Relaxed structures from a DFT study of the aqueous cleavage of the Si-O bond of Si(CH3)2(OH)-OH (a cluster model of a low-k organosilicate) by H3PO4; 3 further explicit waters

They can include metastable forms and fragments. Learned potentials proposed many of the starting structures.

The reactants' complex (2 C, 17 H, 9 O, 1 P and 1 Si atoms, singlet), relaxed in B3LYP-D4 in a continuum of water:
30
pbc="F F F"
C -0.509 0.172 2.588
Si 0.662 0.662 1.24
C 2.113 1.693 1.733
O -0.164 1.529 0.072
O 1.279 -0.712 0.51
O -0.031 -0.682 -3.2
P 1.243 0.207 -2.991
O 0.786 1.58 -2.36
O 2.174 -0.509 -1.936
O 1.959 0.423 -4.266
O -1.685 -1.353 -1.384
O -2.786 0.929 -0.219
O -0.367 -2.862 0.554
H -1.333 -0.438 2.185
H 0.011 -0.419 3.36
H -0.944 1.062 3.07
H 2.739 1.163 2.468
H 2.736 1.923 0.853
H 1.783 2.645 2.178
H -1.136 1.358 -0.02
H 0.721 -1.53 0.543
H -0.651 -0.909 -2.409
H 0.402 1.563 -1.424
H 1.823 -0.607 -0.991
H -1.278 -1.893 -0.672
H -2.108 -0.585 -0.94
H -3.313 1.491 -0.809
H -3.304 0.853 0.599
H -0.803 -3.032 1.405
H -0.023 -3.721 0.262

The products' complex (2 C, 17 H, 9 O, 1 P and 1 Si atoms, singlet), relaxed in B3LYP-D4 in a continuum of water:
30
pbc="F F F"
C 2.279 0.212 0.302
Si 0.749 0.703 1.214
C 0.888 0.751 3.05
O 0.172 2.166 0.695
O -0.082 2.257 -1.977
O -0.989 -0.301 -1.599
P -1.489 -0.75 -0.263
O -1.811 -2.272 -0.183
O -2.841 -0.099 0.172
O -0.447 -0.449 0.872
O -2.585 2.344 0.965
O 0.006 -3.794 -1.148
O 1.052 -1.807 -2.661
H 3.115 0.88 0.565
H 2.566 -0.82 0.557
H 2.121 0.27 -0.787
H -0.069 1.049 3.506
H 1.166 -0.241 3.442
H 1.661 1.473 3.359
H 0.161 2.315 -0.291
H 0.747 2.232 -2.477
H -0.42 1.33 -1.983
H -1.1 -2.907 -0.575
H -2.784 0.873 0.491
H -1.601 2.429 0.973
H -2.863 2.464 1.887
H -0.351 -4.49 -1.722
H 0.481 -3.164 -1.753
H 0.372 -1.179 -2.316
H 1.896 -1.476 -2.315

A reactant or product on its own (2 C, 9 H, 5 O, 1 P and 1 Si atoms, singlet), relaxed in B3LYP-D4 in a continuum of water:
18
pbc="F F F"
C -1.785 -1.358 -0.961
Si -0.562 -0.069 -0.485
C -1.245 1.6 -0.108
O 0.684 0.017 -1.592
O 0.239 -0.669 0.886
P 1.721 -0.604 1.395
O 2.001 -1.546 2.49
O 2.008 0.92 1.745
O 2.634 -0.831 0.131
H -2.335 -1.047 -1.864
H -2.514 -1.513 -0.149
H -1.283 -2.316 -1.169
H -0.449 2.289 0.215
H -1.737 2.024 -0.999
H -1.995 1.531 0.697
H 0.834 0.841 -2.081
H 1.576 1.246 2.555
H 2.207 -0.514 -0.705
